Relaxed surfaces of Ga3Co7Cr4 (R-3m)

Miller indices refer to the conventional cell with roughly a = 4.0 Å, c = 34.5 Å. A slab's termination, or an adsorbate's site, needn't be the most stable one. Unless it was free, the lattice is the bulk crystal's, which may come from another functional.

A (0 1 -1 14) slab (42 Co, 24 Cr and 18 Ga atoms, net moment 74.1 μB), relaxed in r2SCAN:
84
Lattice="4.0066 0 0 0 19.8493 0 0 0 24.4094" pbc="T T F"
Ga 2.003 11.396 7.082
Ga 2.003 17.013 7.083
Cr 2.003 19.833 7.113
Cr 2.003 2.861 7.214
Co 0 4.346 7.154
Ga 2.003 5.722 7.179
Co 0 7.084 7.18
Cr 2.003 8.576 7.181
Co 0 9.951 7.246
Co 0 12.76 7.174
Cr 2.003 14.226 7.204
Co 0 18.385 7.244
Co 0 1.411 7.263
Co 0 15.6 7.281
Cr 0 0.01 9.174
Co 2.003 1.351 9.167
Ga 0 2.891 9.21
Co 2.003 4.302 9.2
Cr 0 5.7 9.186
Co 2.003 7.125 9.201
Ga 0 8.509 9.218
Co 2.003 9.969 9.18
Cr 0 11.384 9.178
Co 2.003 12.774 9.204
Ga 0 14.157 9.22
Co 2.003 15.67 9.247
Cr 0 17.036 9.175
Co 2.003 18.429 9.184
Ga 2.003 0.009 11.213
Co 0 1.413 11.169
Cr 2.003 2.848 11.181
Co 0 4.289 11.209
Ga 2.003 5.709 11.213
Co 0 7.11 11.214
Cr 2.003 8.534 11.201
Co 0 9.963 11.196
Ga 2.003 11.362 11.203
Cr 2.003 14.187 11.188
Co 0 15.622 11.187
Cr 2.003 17.052 11.204
Co 0 18.423 11.151
Co 0 12.808 11.262
Co 2.003 15.604 13.148
Cr 0 0.028 13.208
Co 2.003 1.453 13.196
Ga 0 2.854 13.196
Co 2.003 4.273 13.2
Cr 0 5.715 13.229
Co 2.003 7.149 13.24
Ga 0 8.554 13.197
Cr 0 11.36 13.205
Co 2.003 12.79 13.223
Cr 0 14.225 13.222
Ga 0 17.05 13.207
Co 2.003 18.449 13.213
Co 2.003 9.989 13.259
Ga 2.003 0.054 15.192
Co 0 1.437 15.208
Cr 2.003 2.863 15.223
Co 0 4.261 15.209
Ga 2.003 5.671 15.199
Co 0 7.212 15.242
Cr 2.003 8.553 15.236
Co 0 9.983 15.225
Cr 2.003 11.376 15.235
Co 0 12.742 15.162
Ga 2.003 14.255 15.189
Co 0 15.637 15.205
Cr 2.003 17.027 15.232
Co 0 18.443 15.23
Co 2.003 7.151 17.147
Co 2.003 12.812 17.129
Co 2.003 1.478 17.229
Ga 0 2.84 17.231
Cr 0 5.702 17.196
Co 2.003 10.027 17.165
Cr 0 14.186 17.205
Co 2.003 15.651 17.235
Co 2.003 18.461 17.164
Cr 0 19.836 17.229
Co 2.003 4.217 17.255
Cr 0 8.578 17.296
Ga 0 11.399 17.326
Ga 0 17.016 17.327

A (11-20) slab (42 Co, 24 Cr and 18 Ga atoms, net moment 73.9 μB), relaxed in r2SCAN:
84
Lattice="6.9396 0 0 2.3132 11.4805 0 0 0 24.2964" pbc="T T F"
Ga 0 0 7.032
Co 4.614 0.807 7.022
Ga 4.631 3.274 7.047
Ga 4.622 8.207 7.047
Co 4.638 10.673 7.022
Cr 2.29 1.69 7.145
Cr 6.965 4.851 7.088
Co 4.626 5.74 7.137
Cr 2.288 6.63 7.088
Cr 6.963 9.79 7.145
Co 6.91 2.424 7.24
Co 2.343 9.056 7.24
Co 2.391 4.155 7.264
Co 6.862 7.326 7.264
Ga 3.47 0 9.082
Co 1.147 0.806 9.122
Cr 5.752 1.613 9.119
Co 3.489 2.476 9.147
Co 5.769 4.141 9.147
Cr 3.497 4.916 9.146
Co 1.157 5.74 9.14
Cr 5.756 6.564 9.146
Co 3.484 7.34 9.147
Co 5.763 9.005 9.147
Cr 3.501 9.867 9.119
Co 8.106 10.675 9.122
Ga 1.162 3.271 9.205
Ga 8.091 8.209 9.205
Ga 0 0 11.15
Co 4.618 0.815 11.128
Cr 2.303 1.626 11.141
Cr 6.946 4.898 11.135
Cr 2.306 6.582 11.135
Cr 6.949 9.854 11.141
Co 4.635 10.666 11.128
Co 6.921 2.467 11.151
Ga 4.622 3.269 11.152
Co 2.326 4.164 11.154
Co 4.626 5.74 11.164
Co 6.927 7.316 11.154
Ga 4.631 8.212 11.152
Co 2.332 9.014 11.151
Ga 3.47 0 13.147
Co 3.451 2.467 13.146
Ga 1.152 3.269 13.144
Co 5.796 4.164 13.143
Co 1.157 5.74 13.132
Co 3.457 7.316 13.143
Ga 8.1 8.212 13.144
Co 5.802 9.014 13.146
Co 1.148 0.815 13.168
Cr 5.773 1.626 13.155
Cr 3.477 4.898 13.162
Cr 5.776 6.582 13.162
Cr 3.48 9.854 13.155
Co 8.105 10.666 13.168
Co 6.959 2.476 15.149
Ga 4.631 3.271 15.092
Co 2.299 4.141 15.149
Co 6.953 7.34 15.149
Ga 4.621 8.209 15.092
Co 2.294 9.005 15.149
Ga 0 0 15.215
Co 4.617 0.806 15.174
Cr 2.282 1.613 15.177
Cr 6.967 4.916 15.15
Co 4.626 5.74 15.157
Cr 2.286 6.564 15.15
Cr 6.971 9.867 15.177
Co 4.636 10.675 15.174
Co 5.861 4.155 17.033
Co 3.392 7.326 17.033
Co 3.44 2.424 17.056
Co 5.813 9.056 17.056
Cr 5.76 1.69 17.151
Ga 1.161 3.274 17.25
Cr 3.495 4.851 17.208
Co 1.157 5.74 17.159
Cr 5.758 6.63 17.208
Ga 8.091 8.207 17.25
Cr 3.493 9.79 17.151
Ga 3.47 0 17.264
Co 1.144 0.807 17.274
Co 8.108 10.673 17.274

A (0 1 -1 11) slab (35 Co, 20 Cr and 15 Ga atoms, net moment 64.3 μB), relaxed in r2SCAN with the first 26 atoms held:
70
Lattice="4.0066 0 0 2.0033 17.1366 0 0 0 25.7494" pbc="T T F"
Co 4.007 14.834 10.794
Cr 2.003 13.431 10.965
Co 4.007 12.002 11.109
Ga 2.003 10.613 11.296
Co 4.007 9.162 11.414
Cr 2.003 7.804 11.636
Co 4.007 6.385 11.789
Cr 2.003 4.965 11.942
Co 4.007 3.608 12.164
Ga 2.003 2.156 12.282
Co 4.007 0.767 12.469
Cr 4.007 16.476 12.613
Co 2.003 15.072 12.785
Ga 4.007 13.665 12.951
Co 2.003 12.258 13.118
Cr 4.007 10.854 13.29
Co 2.003 9.426 13.433
Ga 4.007 8.037 13.62
Co 2.003 6.586 13.738
Cr 4.007 5.228 13.96
Co 2.003 3.809 14.114
Cr 4.007 2.389 14.267
Co 2.003 1.032 14.489
Ga 2.003 16.717 14.607
Co 4.007 15.328 14.794
Cr 2.003 13.9 14.938
Cr 2.003 10.022 7.344
Co 4.007 11.436 7.271
Ga 2.003 7.261 7.549
Co 4.007 8.651 7.546
Co 4.007 5.893 7.899
Cr 2.003 4.52 7.986
Co 4.007 3.066 8.125
Ga 2.003 1.698 8.197
Co 4.007 0.278 8.524
Cr 4.007 16.03 8.631
Co 2.003 14.59 8.82
Co 2.003 11.764 9.007
Ga 4.007 13.216 8.968
Cr 4.007 10.377 9.285
Co 2.003 8.919 9.501
Cr 4.007 7.545 9.62
Co 2.003 6.197 9.851
Ga 4.007 4.699 9.992
Co 2.003 3.326 10.14
Cr 4.007 1.936 10.278
Co 2.003 0.53 10.438
Ga 2.003 16.233 10.661
Co 4.007 12.481 15.106
Ga 2.003 11.097 15.247
Co 4.007 9.656 15.456
Cr 2.003 8.257 15.627
Co 4.007 6.871 15.765
Ga 2.003 5.507 15.909
Co 4.007 4.009 16.05
Cr 2.003 2.689 16.271
Co 4.007 1.282 16.452
Cr 4.007 16.937 16.575
Co 2.003 15.471 16.849
Ga 4.007 14.124 16.939
Co 2.003 12.751 17.105
Cr 4.007 11.278 17.272
Co 2.003 9.914 17.378
Ga 4.007 8.501 17.706
Co 2.003 7.144 17.79
Cr 4.007 5.684 17.918
Co 2.003 4.34 18
Co 2.003 1.593 18.218
Ga 4.007 2.98 18.397
Cr 4.007 0.209 18.683

A (0001) slab (14 Co, 8 Cr and 6 Ga atoms, net moment 21.7 μB), relaxed in r2SCAN with the first 10 atoms held:
28
Lattice="4.0066 0 0 0 6.9396 0 0 0 25.7605" pbc="T T F"
Ga 0 2.313 11.188
Ga 2.003 5.783 11.188
Co 0 0 11.98
Co 2.003 3.47 11.98
Cr 2.003 1.157 12.83
Cr 0 4.626 12.83
Co 0 2.313 13.643
Co 2.003 5.783 13.643
Ga 0 0 14.462
Ga 2.003 3.47 14.462
Co 0 0.037 7.202
Cr 0 4.545 7.821
Cr 2.003 1.207 7.916
Co 2.003 5.806 8.71
Co 0 2.277 8.8
Cr 2.003 3.481 9.389
Cr 0 6.914 9.512
Co 2.003 1.166 10.344
Co 0 4.613 10.327
Co 2.003 1.15 15.292
Co 0 4.632 15.292
Cr 0 2.342 16.069
Cr 2.003 5.747 16.187
Co 0 6.939 16.868
Co 2.003 3.425 17.026
Ga 2.003 1.027 17.742
Ga 0 4.68 17.721
Co 0 2.286 18.365

A (11-23) slab (42 Co, 24 Cr and 18 Ga atoms, net moment 80.9 μB), relaxed in r2SCAN with the first 32 atoms held:
84
Lattice="6.9396 0 0 -1.1566 11.6539 0 0 0 25.9687" pbc="T T F"
Co 0 1.067 10.799
Ga 4.626 1.848 10.935
Co 2.313 2.719 11.087
Cr 0 3.453 11.215
Co 4.626 4.277 11.359
Cr 2.313 5.102 11.503
Co 0 5.836 11.631
Ga 4.626 6.707 11.783
Co 2.313 7.487 11.919
Cr 0 8.325 12.065
Co 4.626 9.125 12.205
Ga 2.313 9.932 12.346
Co 0 10.739 12.486
Cr 4.626 11.54 12.626
Co 3.47 0.723 12.772
Ga 1.157 1.503 12.908
Co 5.783 2.375 13.06
Cr 3.47 3.108 13.188
Co 1.157 3.933 13.332
Cr 5.783 4.758 13.476
Co 3.47 5.491 13.604
Ga 1.157 6.363 13.756
Co 5.783 7.143 13.892
Cr 3.47 7.98 14.039
Co 1.157 8.781 14.178
Ga 5.783 9.588 14.319
Co 3.47 10.395 14.46
Cr 1.157 11.195 14.6
Co 0 0.379 14.746
Ga 4.626 1.159 14.882
Co 2.313 2.03 15.034
Cr 0 2.764 15.162
Co 2.675 3.272 7.306
Cr 0.141 4.009 7.284
Co 4.69 4.861 7.484
Cr 2.384 5.744 7.553
Co -0.002 6.495 7.678
Ga 4.646 7.346 7.764
Co 2.345 8.182 8.064
Cr 0.026 8.968 8.11
Co 4.648 9.774 8.304
Ga 2.329 10.676 8.337
Co 0.013 11.425 8.478
Cr 5.75 0.58 8.656
Co 3.449 1.49 8.792
Ga 1.097 2.177 8.934
Co 5.706 3.041 9.122
Cr 3.5 3.821 9.276
Co 1.183 4.601 9.419
Cr 5.806 5.436 9.507
Co 3.509 6.197 9.683
Ga 1.145 7.025 9.834
Co 5.783 7.81 9.939
Cr 3.479 8.665 10.091
Co 1.174 9.486 10.214
Ga 5.814 10.29 10.385
Co 3.464 11.077 10.5
Cr 2.305 0.245 10.605
Co 4.624 3.592 15.299
Cr 2.282 4.411 15.447
Co 0.01 5.168 15.572
Ga 4.616 6.031 15.671
Co 2.289 6.813 15.862
Cr 0.021 7.66 16.037
Co 4.623 8.445 16.166
Ga 2.298 9.233 16.342
Co -0.027 10.053 16.446
Cr 4.587 10.841 16.55
Co 3.449 0.009 16.696
Ga 1.185 0.837 16.856
Co 5.875 1.664 17.056
Cr 3.512 2.4 17.166
Co 1.136 3.266 17.267
Cr 5.757 4.093 17.443
Co 3.393 4.835 17.433
Co 5.8 6.517 17.746
Ga 1.143 5.673 17.789
Cr 3.472 7.254 17.968
Co 1.149 8.102 18.245
Ga 5.758 8.869 18.353
Co 3.433 9.703 18.519
Cr 1.083 10.624 18.568
Co 5.61 11.265 18.564
Ga 4.54 0.528 18.735
